Relaxed structures from a DFT study of the 30° Shockley partial in GaAs (F-43m)

They can include metastable forms and reference structures, such as a clean host or a free molecule. Learned potentials proposed many of the starting structures, and made any amorphous part.

A clean dipole's atoms and cell (142 As and 142 Ga atoms), relaxed in r2SCAN:
284
Lattice="21.3511 -19.591 1.1807 20.1634 19.591 -1.2015 0 0 8.0168" pbc="T T T"
As 10.957 9.315 -0.547
Ga 27.126 10.259 -0.503
As 27.147 12.707 -0.469
As 22.542 6.121 -0.353
As 17.881 9.316 -0.378
As 24.821 9.42 -0.439
Ga 13.27 10.156 -0.446
Ga 20.194 10.161 -0.379
As 13.293 12.622 -0.438
As 20.216 12.615 -0.364
Ga 15.616 13.439 -0.375
Ga 22.524 13.449 -0.386
Ga 17.876 6.855 -0.342
As 22.568 15.898 -0.332
Ga 17.984 16.718 -0.301
Ga 13.073 -0.029 0.055
As 23.004 -3.65 0.215
Ga 18.33 -2.867 0.197
Ga 25.306 -2.803 0.184
Ga 27.475 0.528 0.163
As 16.028 -3.661 0.28
As 27.705 -6.938 0.409
Ga 16.099 -6.097 0.369
As 13.772 -6.807 0.519
As 30.139 -3.675 0.501
Ga 11.661 -2.434 0.491
Ga 30.036 -6.147 0.582
Ga 9.297 -6.043 0.655
As 9.392 -3.58 0.701
Ga 4.71 -2.87 0.835
Ga 32.483 -2.698 0.807
As 37.011 -3.7 0.858
As 4.92 -0.418 0.942
Ga 9.3 0.353 0.915
As 39.442 -0.411 0.981
Ga 2.607 0.416 0.985
Ga 37.121 0.409 1.022
As 32.232 -0.291 1.072
Ga 5.078 3.669 1.143
As 9.768 2.734 1.226
As 37.311 2.875 1.168
Ga 32.665 3.723 1.304
As 32.817 6.173 1.338
Ga 7.47 6.848 1.289
As 30.514 2.638 1.467
Ga 12.125 3.517 1.516
As 12.094 5.989 1.513
Ga 28.284 7.001 1.459
As 28.259 9.442 1.484
Ga 25.973 13.46 1.548
Ga 26.025 3.789 1.604
As 25.974 6.212 1.566
Ga 14.41 6.844 1.601
Ga 21.38 6.92 1.649
As 14.42 9.309 1.569
As 21.357 9.365 1.623
Ga 16.735 10.148 1.618
Ga 23.663 10.194 1.58
As 16.76 12.605 1.629
As 23.671 12.639 1.603
Ga 19.074 13.438 1.644
As 16.824 2.809 1.741
As 23.769 2.862 1.743
As 19.071 6.087 1.669
As 19.126 15.89 1.695
Ga 21.44 16.723 1.685
Ga 19.134 3.645 1.755
Ga 23.964 0.408 1.945
As 14.721 -0.473 1.953
As 21.658 -0.402 1.993
Ga 17.03 0.388 1.952
As 19.521 -3.665 2.209
Ga 21.821 -2.84 2.191
As 24.093 -16.72 2.3
Ga 19.459 -15.903 2.329
As 24.199 -6.913 2.338
Ga 19.564 -6.11 2.316
As 26.493 -3.633 2.268
Ga 14.886 -2.877 2.32
As 19.529 -13.45 2.379
As 26.474 -13.475 2.386
Ga 21.841 -12.636 2.361
As 21.879 -10.181 2.367
Ga 17.268 -9.364 2.401
Ga 24.196 -9.373 2.38
As 17.26 -6.92 2.366
Ga 26.524 -6.126 2.385
Ga 14.938 -12.594 2.458
As 28.842 -10.264 2.475
As 14.954 -10.131 2.483
Ga 12.614 -5.935 2.542
Ga 28.89 -3.318 2.497
Ga 31.157 -9.442 2.624
Ga 10.397 -9.345 2.603
As 31.188 -6.971 2.613
As 10.384 -6.899 2.643
As 12.534 -3.425 2.58
Ga 33.507 -6.128 2.749
Ga 8.15 -2.91 2.713
As 5.844 -3.695 2.803
As 33.549 -3.67 2.802
Ga 27.331 0.673 2.753
Ga 35.884 -2.863 2.881
Ga 33.645 0.414 2.945
As 8.38 -0.49 2.967
As 1.422 -0.409 2.975
As 35.971 -0.408 3.037
Ga 6.068 0.401 2.976
Ga 40.622 0.413 2.995
As 6.237 2.842 3.151
As 33.889 2.874 3.233
Ga 36.173 3.709 3.188
Ga 8.618 3.514 3.277
Ga 29.483 3.797 3.329
As 8.623 5.996 3.319
Ga 31.705 7.008 3.356
As 29.41 6.225 3.461
Ga 10.936 6.819 3.498
As 10.963 9.293 3.462
Ga 27.114 10.227 3.509
As 27.114 12.67 3.541
As 13.283 2.739 3.644
As 27.194 2.969 3.58
As 15.579 6.044 3.633
Ga 24.831 6.962 3.596
As 17.889 9.335 3.629
As 24.809 9.405 3.583
Ga 13.274 10.139 3.566
Ga 20.202 10.17 3.629
As 13.301 12.602 3.573
As 20.221 12.622 3.643
Ga 15.62 13.431 3.636
Ga 22.53 13.454 3.617
Ga 15.635 3.589 3.719
Ga 22.598 3.672 3.726
As 22.534 6.118 3.658
Ga 17.899 6.881 3.663
As 22.582 15.901 3.671
Ga 17.991 16.717 3.712
As 20.299 2.841 3.782
As 25.316 -0.34 3.933
As 18.165 -0.428 4.008
Ga 13.838 0.398 4.001
Ga 20.474 0.405 3.978
As 23.02 -3.632 4.218
Ga 18.364 -2.862 4.204
Ga 25.333 -2.778 4.241
As 20.608 -16.72 4.322
Ga 22.929 -15.903 4.308
As 20.733 -6.911 4.328
Ga 23.044 -6.087 4.329
As 16.086 -3.69 4.283
As 22.996 -13.452 4.361
As 16.076 -13.421 4.448
Ga 18.386 -12.627 4.393
Ga 25.317 -12.648 4.386
As 18.417 -10.175 4.403
As 25.354 -10.192 4.394
Ga 20.727 -9.363 4.371
As 27.696 -6.935 4.423
Ga 16.113 -6.121 4.378
Ga 27.683 -9.409 4.457
Ga 13.812 -9.291 4.499
As 13.786 -6.827 4.503
As 11.535 -10.141 4.596
Ga 30.021 -6.131 4.592
As 30.043 -3.624 4.62
Ga 11.368 -2.404 4.625
Ga 9.257 -6.108 4.668
As 9.246 -3.672 4.728
Ga 4.734 -2.876 4.836
Ga 32.388 -2.782 4.785
As 37.026 -3.708 4.875
Ga 9.955 -0.045 4.901
As 30.073 0.531 4.942
As 4.889 -0.424 4.954
As 39.461 -0.412 4.998
As 32.443 -0.297 5.037
Ga 2.581 0.415 4.995
Ga 37.15 0.422 5.041
Ga 5.062 3.669 5.148
As 9.834 2.553 5.234
As 37.309 2.884 5.18
Ga 32.808 3.655 5.286
As 32.802 6.132 5.341
Ga 7.458 6.875 5.295
As 30.453 2.941 5.43
As 12.102 5.98 5.534
Ga 28.272 6.984 5.488
As 28.252 9.427 5.502
Ga 12.079 3.504 5.618
Ga 26.04 3.677 5.623
As 25.988 6.134 5.579
Ga 14.41 6.841 5.626
As 14.422 9.306 5.585
As 21.354 9.364 5.633
Ga 16.736 10.146 5.631
Ga 23.655 10.207 5.591
As 16.763 12.602 5.642
As 23.666 12.647 5.614
Ga 25.971 13.459 5.564
As 23.756 2.869 5.742
As 19.064 6.086 5.681
Ga 21.374 6.917 5.661
Ga 19.075 13.437 5.653
As 19.131 15.888 5.705
Ga 21.446 16.72 5.691
As 16.819 2.806 5.761
Ga 19.132 3.645 5.77
Ga 24.043 0.444 5.903
As 21.719 -0.4 5.974
Ga 16.98 0.379 5.997
As 14.643 -0.465 6.126
As 19.522 -3.662 6.228
Ga 14.89 -2.897 6.247
Ga 21.826 -2.839 6.199
As 24.081 -16.721 6.308
Ga 19.46 -15.9 6.34
As 24.217 -6.903 6.347
Ga 19.563 -6.11 6.325
As 26.54 -3.608 6.276
As 26.47 -13.473 6.394
As 19.534 -13.448 6.387
Ga 21.846 -12.634 6.369
As 21.885 -10.179 6.375
Ga 17.262 -9.369 6.415
Ga 24.2 -9.363 6.388
As 17.258 -6.923 6.386
Ga 26.537 -6.08 6.399
Ga 14.926 -12.603 6.469
As 28.837 -10.247 6.481
As 14.942 -10.132 6.497
Ga 12.63 -6.01 6.524
As 12.566 -3.533 6.479
Ga 10.387 -9.352 6.617
Ga 31.158 -9.441 6.617
As 31.192 -6.969 6.608
Ga 28.836 -2.702 6.57
As 10.38 -6.913 6.652
Ga 33.509 -6.118 6.74
As 5.828 -3.697 6.835
As 33.529 -3.66 6.798
Ga 8.127 -2.912 6.782
As 8.401 -0.476 6.829
Ga 35.869 -2.857 6.871
As 1.425 -0.412 6.995
As 35.929 -0.397 7.01
Ga 6.079 0.405 6.951
Ga 40.631 0.412 7.011
As 6.235 2.846 7.145
As 29.515 -0.427 7.172
Ga 33.587 0.415 7.208
Ga 8.617 3.526 7.181
Ga 36.16 3.7 7.204
As 33.865 2.88 7.314
As 8.624 6.007 7.298
Ga 31.7 6.99 7.369
As 29.417 6.163 7.464
Ga 10.934 6.843 7.492
As 13.239 2.53 7.639
As 27.167 2.916 7.643
Ga 29.462 3.711 7.613
As 15.557 5.984 7.643
Ga 24.835 6.974 7.576
Ga 15.559 3.502 7.73
As 20.312 2.844 7.787
Ga 22.611 3.672 7.751
As 18.209 -0.428 7.994
As 25.175 -0.368 7.968
Ga 20.519 0.408 7.955
As 20.611 -16.72 8.332
Ga 22.931 -15.902 8.321
As 20.727 -6.919 8.335
Ga 23.036 -6.1 8.33
As 22.996 -13.452 8.371
Ga 18.383 -12.635 8.4
Ga 25.317 -12.649 8.395
As 18.416 -10.185 8.411
As 25.353 -10.193 8.402
Ga 20.724 -9.37 8.376
As 16.073 -13.429 8.455
Ga 27.682 -9.41 8.471
Ga 13.805 -9.281 8.519
As 11.532 -10.154 8.599

A clean dipole's atoms and cell (142 As and 142 Ga atoms), relaxed in r2SCAN:
284
Lattice="21.3489 -19.6156 1.1951 20.1084 19.6156 -1.1669 0 0 8.0168" pbc="T T T"
As 10.925 9.362 -0.529
Ga 27.048 10.229 -0.467
As 15.543 6.072 -0.355
As 17.851 9.359 -0.353
As 24.749 9.406 -0.407
Ga 13.238 10.194 -0.424
Ga 20.159 10.192 -0.351
As 13.259 12.659 -0.414
As 27.047 12.671 -0.431
Ga 22.485 13.478 -0.356
As 22.479 6.117 -0.325
Ga 17.858 6.904 -0.319
As 20.18 12.645 -0.336
Ga 15.582 13.472 -0.349
As 22.545 15.927 -0.304
Ga 17.953 16.749 -0.272
Ga 13.701 0.41 0.047
As 22.945 -3.653 0.244
Ga 18.293 -2.846 0.227
Ga 25.249 -2.806 0.213
Ga 27.406 0.522 0.184
As 16.003 -3.655 0.316
As 27.67 -6.937 0.436
Ga 16.077 -6.102 0.401
As 13.779 -6.899 0.53
As 30.096 -3.666 0.537
Ga 29.997 -6.135 0.615
Ga 9.238 -6.146 0.665
As 9.255 -3.711 0.728
Ga 11.306 -2.327 0.655
Ga 4.747 -2.867 0.826
Ga 32.445 -2.695 0.846
Ga 9.84 -0.03 0.838
As 36.977 -3.693 0.9
As 5.013 -0.421 0.909
As 39.427 -0.406 1.022
Ga 2.682 0.413 0.968
As 32.204 -0.29 1.112
Ga 37.101 0.409 1.064
Ga 5.099 3.664 1.138
As 9.834 2.565 1.229
As 37.278 2.874 1.212
Ga 32.617 3.707 1.346
Ga 7.458 6.888 1.297
As 32.763 6.157 1.381
As 30.464 2.623 1.505
As 12.068 6.043 1.529
Ga 28.224 6.978 1.496
As 28.189 9.417 1.519
Ga 12.056 3.574 1.595
Ga 25.966 3.78 1.637
As 25.913 6.202 1.599
Ga 14.377 6.887 1.63
As 14.388 9.35 1.592
Ga 16.7 10.182 1.644
Ga 23.608 10.203 1.613
As 23.615 12.65 1.636
Ga 25.912 13.473 1.588
As 19.021 6.097 1.696
Ga 21.327 6.928 1.678
As 21.306 9.376 1.652
As 16.726 12.638 1.655
Ga 19.038 13.469 1.672
As 19.097 15.921 1.721
Ga 21.412 16.755 1.71
As 16.764 2.827 1.772
As 23.708 2.859 1.77
Ga 19.078 3.65 1.785
As 21.575 -0.405 2.01
Ga 16.856 0.394 2.029
Ga 23.883 0.404 1.96
As 19.459 -3.662 2.248
Ga 21.762 -2.842 2.224
As 14.474 -0.41 2.212
As 24.115 -16.744 2.31
Ga 19.48 -15.922 2.34
Ga 19.529 -6.11 2.346
As 26.447 -3.632 2.297
Ga 14.835 -2.841 2.311
As 19.531 -13.466 2.395
As 26.474 -13.495 2.404
Ga 21.844 -12.651 2.379
As 21.863 -10.192 2.39
Ga 17.25 -9.374 2.426
Ga 24.18 -9.382 2.405
As 17.226 -6.923 2.402
As 24.166 -6.919 2.366
Ga 26.49 -6.129 2.414
Ga 14.938 -12.63 2.477
As 28.815 -10.251 2.5
As 14.944 -10.165 2.512
Ga 12.607 -6.077 2.531
As 12.527 -3.579 2.459
Ga 28.845 -3.31 2.531
Ga 10.384 -9.416 2.61
As 10.359 -6.977 2.643
As 31.151 -6.952 2.646
Ga 31.124 -9.418 2.653
Ga 8.128 -2.899 2.736
Ga 33.471 -6.116 2.786
As 5.835 -3.703 2.821
As 33.513 -3.661 2.842
Ga 27.233 0.669 2.773
Ga 35.851 -2.857 2.923
As 8.514 -0.485 2.873
Ga 6.185 0.389 2.942
As 1.481 -0.403 2.961
Ga 33.614 0.408 2.989
Ga 40.616 0.417 3.033
As 35.946 -0.404 3.079
As 6.267 2.839 3.138
Ga 8.641 3.523 3.203
Ga 36.134 3.699 3.231
As 33.848 2.866 3.274
As 8.618 6.016 3.302
Ga 29.431 3.779 3.367
Ga 31.649 6.984 3.399
As 29.352 6.207 3.499
Ga 10.91 6.885 3.499
As 10.931 9.351 3.476
Ga 27.049 10.202 3.546
As 13.233 2.716 3.64
As 27.137 2.959 3.614
Ga 24.774 6.956 3.628
As 24.747 9.398 3.616
Ga 13.243 10.185 3.585
As 13.269 12.645 3.596
As 27.034 12.644 3.576
Ga 22.48 13.476 3.649
Ga 15.554 3.585 3.743
As 15.532 6.053 3.653
As 22.479 6.12 3.686
Ga 17.847 6.896 3.686
As 17.846 9.354 3.653
Ga 20.155 10.188 3.657
As 20.176 12.643 3.671
Ga 15.588 13.467 3.661
As 22.533 15.925 3.703
Ga 17.966 16.749 3.739
As 20.246 2.846 3.807
Ga 22.542 3.673 3.754
As 18.093 -0.422 4.027
As 25.225 -0.344 3.957
Ga 20.405 0.408 3.997
Ga 12.855 0.26 4.144
As 22.969 -3.635 4.247
Ga 18.28 -2.858 4.238
As 20.631 -16.737 4.334
Ga 22.954 -15.925 4.323
As 15.984 -3.666 4.322
Ga 25.281 -2.781 4.269
As 22.998 -13.47 4.379
Ga 25.319 -12.667 4.406
Ga 18.387 -12.645 4.41
As 18.403 -10.188 4.425
As 25.336 -10.205 4.419
Ga 20.71 -9.372 4.394
As 20.698 -6.915 4.357
Ga 16.068 -6.108 4.406
Ga 23.009 -6.091 4.358
As 16.083 -13.458 4.46
Ga 27.661 -9.415 4.491
Ga 13.796 -9.324 4.528
As 13.753 -6.85 4.549
As 27.662 -6.936 4.456
As 11.526 -10.19 4.607
Ga 29.982 -6.119 4.626
Ga 11.501 -3.138 4.597
Ga 9.227 -6.2 4.669
As 9.194 -3.757 4.728
As 29.999 -3.613 4.655
Ga 4.73 -2.862 4.838
Ga 32.349 -2.78 4.825
Ga 10.016 0.23 4.775
As 36.996 -3.698 4.915
As 4.973 -0.416 4.928
As 39.448 -0.406 5.037
Ga 2.655 0.418 4.981
As 30.04 0.521 4.986
As 32.411 -0.299 5.084
Ga 37.131 0.422 5.083
Ga 5.106 3.665 5.149
As 9.798 2.709 5.239
As 37.273 2.884 5.225
Ga 32.763 3.641 5.327
Ga 7.465 6.864 5.306
As 32.75 6.114 5.383
As 30.407 2.931 5.469
Ga 12.062 3.625 5.539
As 12.075 6.078 5.545
Ga 28.215 6.966 5.526
As 28.189 9.411 5.541
As 25.929 6.126 5.612
Ga 14.388 6.898 5.635
As 14.393 9.358 5.604
Ga 23.603 10.22 5.621
As 23.616 12.664 5.643
Ga 25.917 13.48 5.595
Ga 25.98 3.668 5.656
As 19.018 6.102 5.702
Ga 21.324 6.928 5.687
As 21.306 9.378 5.66
Ga 16.705 10.184 5.653
As 16.729 12.638 5.667
Ga 19.04 13.469 5.682
As 19.099 15.92 5.735
Ga 21.413 16.752 5.724
As 16.767 2.827 5.775
As 23.693 2.867 5.772
Ga 19.077 3.657 5.79
Ga 23.955 0.44 5.932
As 14.544 -0.449 5.983
As 21.622 -0.398 6.012
Ga 16.884 0.394 5.988
Ga 21.767 -2.838 6.223
As 24.117 -16.741 6.319
As 19.463 -3.659 6.253
As 26.492 -3.604 6.307
Ga 14.83 -2.855 6.328
Ga 19.477 -15.919 6.351
As 19.535 -13.464 6.404
As 26.473 -13.496 6.414
Ga 21.846 -12.649 6.387
As 21.867 -10.19 6.398
Ga 17.247 -9.379 6.435
Ga 24.181 -9.372 6.413
As 17.222 -6.924 6.408
As 24.183 -6.909 6.375
Ga 19.527 -6.11 6.353
Ga 26.501 -6.077 6.428
Ga 14.931 -12.649 6.478
As 28.818 -10.268 6.51
As 14.941 -10.181 6.507
Ga 10.381 -9.405 6.627
As 31.153 -6.955 6.642
Ga 12.602 -6.041 6.594
Ga 28.79 -2.698 6.607
Ga 31.124 -9.426 6.65
As 10.36 -6.964 6.666
As 12.529 -3.532 6.714
Ga 33.472 -6.109 6.778
As 5.849 -3.695 6.814
As 33.494 -3.653 6.838
Ga 8.146 -2.878 6.774
As 8.569 -0.465 6.76
Ga 35.836 -2.853 6.912
Ga 6.216 0.387 6.918
As 1.481 -0.407 6.981
As 35.909 -0.395 7.051
Ga 40.622 0.417 7.052
As 29.463 -0.425 7.219
As 6.272 2.836 7.151
Ga 33.564 0.41 7.25
Ga 8.644 3.517 7.273
Ga 36.121 3.697 7.25
As 8.619 6.011 7.332
As 33.825 2.875 7.357
Ga 31.644 6.963 7.409
As 29.359 6.145 7.501
Ga 10.905 6.893 7.519
As 13.241 2.776 7.649
Ga 24.771 6.961 7.608
As 27.111 2.912 7.675
Ga 15.581 3.616 7.749
Ga 29.411 3.694 7.651
As 20.244 2.847 7.812
Ga 22.545 3.667 7.78
As 18.056 -0.412 8.041
As 25.103 -0.372 7.988
Ga 20.392 0.408 7.99
As 20.634 -16.737 8.341
Ga 22.955 -15.923 8.33
As 22.998 -13.469 8.388
Ga 25.318 -12.666 8.415
Ga 18.382 -12.65 8.416
As 18.399 -10.194 8.433
As 25.335 -10.205 8.426
Ga 20.706 -9.378 8.4
As 20.69 -6.924 8.364
Ga 22.999 -6.104 8.358
As 16.075 -13.456 8.471
Ga 13.805 -9.362 8.529
Ga 27.659 -9.412 8.493
As 11.526 -10.209 8.606
